Relaxed surfaces of TaCuGa2 (P4/mmm)

Miller indices refer to the conventional cell with roughly a = 4.0 Å, c = 3.8 Å. A slab's termination, or an adsorbate's site, needn't be the most stable one. Unless it was free, the lattice is the bulk crystal's, which may come from another functional.

A (111) slab with H added as an adsorbate (4 Cu, 8 Ga, 1 H and 4 Ta atoms), relaxed in RPBE with the first 8 atoms held:
17
Lattice="5.5451 0 0 2.6552 4.8681 0 0 0 21.7337" pbc="T T F"
Ga 2.811 0.06 5.941
Ga 1.399 2.439 5.941
Cu 4.149 2.463 6.101
Ta 0.034 0.02 6.388
Cu 1.469 0.872 8.471
Ga 4.159 0.853 8.476
Ga 2.74 3.243 8.476
Ta 5.511 3.272 8.456
Cu 6.993 4.108 10.743
Ga 4.211 4.182 10.724
Ta 2.933 1.7 10.773
Ga 5.69 1.808 10.784
Ta 0.149 0.177 12.886
Ga 2.896 0.002 13.21
Cu 4.246 2.595 13.183
Ga 1.637 2.601 13.301
H 5.022 1.427 14.171

A (111) slab with H added as an adsorbate (4 Cu, 8 Ga, 1 H and 4 Ta atoms), relaxed in RPBE with the first 8 atoms held:
17
Lattice="5.5451 0 0 2.6552 4.8681 0 0 0 21.7337" pbc="T T F"
Ga 2.811 0.06 5.941
Ga 1.399 2.439 5.941
Cu 4.149 2.463 6.101
Ta 0.034 0.02 6.388
Cu 1.469 0.872 8.471
Ga 4.159 0.853 8.476
Ga 2.74 3.243 8.476
Ta 5.511 3.272 8.456
Ga 5.68 1.756 10.734
Ga 4.261 4.146 10.734
Cu 6.986 4.147 10.696
Ta 2.899 1.721 10.814
Ta 0.332 0.197 12.868
Cu 4.336 2.574 13.093
Ga 3.106 0.096 13.229
Ga 1.572 2.681 13.229
H 1.412 0.838 14.282

A (111) slab with OH added as an adsorbate (4 Cu, 8 Ga, 1 H, 1 O and 4 Ta atoms), relaxed in RPBE with the first 8 atoms held:
18
Lattice="5.5451 0 0 2.6552 4.8681 0 0 0 21.7337" pbc="T T F"
Ga 2.811 0.06 5.941
Ga 1.399 2.439 5.941
Cu 4.149 2.463 6.101
Ta 0.034 0.02 6.388
Cu 1.469 0.872 8.471
Ga 4.159 0.853 8.476
Ga 2.74 3.243 8.476
Ta 5.511 3.272 8.456
Ta 2.889 1.716 10.732
Ga 5.68 1.706 10.765
Ga 4.213 4.174 10.761
Cu 6.956 4.132 10.867
Cu 4.286 2.558 12.945
Ta 0.159 0.102 13.241
Ga 2.928 0.082 13.155
Ga 1.472 2.543 13.157
O 0.095 0.092 15.171
H 7.61 4.568 15.73

A (111) slab with OH added as an adsorbate (4 Cu, 8 Ga, 1 H, 1 O and 4 Ta atoms), relaxed in RPBE with the first 8 atoms held:
18
Lattice="5.5451 0 0 2.6552 4.8681 0 0 0 21.7337" pbc="T T F"
Ga 2.811 0.06 5.941
Ga 1.399 2.439 5.941
Cu 4.149 2.463 6.101
Ta 0.034 0.02 6.388
Cu 1.469 0.872 8.471
Ga 4.159 0.853 8.476
Ga 2.74 3.243 8.476
Ta 5.511 3.272 8.456
Ta 2.895 1.72 10.732
Ga 5.685 1.716 10.772
Cu 6.955 4.129 10.838
Ga 4.216 4.179 10.765
Cu 4.29 2.569 12.945
Ga 2.949 0.078 13.149
Ta 0.189 0.133 13.226
Ga 1.49 2.572 13.158
O 0.087 0.106 15.162
H 0.743 0.538 15.731

A (111) slab (4 Cu, 8 Ga and 4 Ta atoms), relaxed in RPBE with the first 8 atoms held:
16
Lattice="5.5451 0 0 2.6552 4.8681 0 0 0 21.7337" pbc="T T F"
Ga 2.811 0.06 5.941
Ga 1.399 2.439 5.941
Cu 4.149 2.463 6.101
Ta 0.034 0.02 6.388
Cu 1.469 0.872 8.471
Ga 4.159 0.853 8.476
Ga 2.74 3.243 8.476
Ta 5.511 3.272 8.456
Ta 2.921 1.734 10.778
Ga 5.694 1.762 10.757
Cu 6.959 4.132 10.777
Ga 4.272 4.156 10.756
Ta 0.207 0.124 12.848
Cu 4.292 2.549 13.134
Ga 2.978 0.084 13.296
Ga 1.499 2.575 13.297
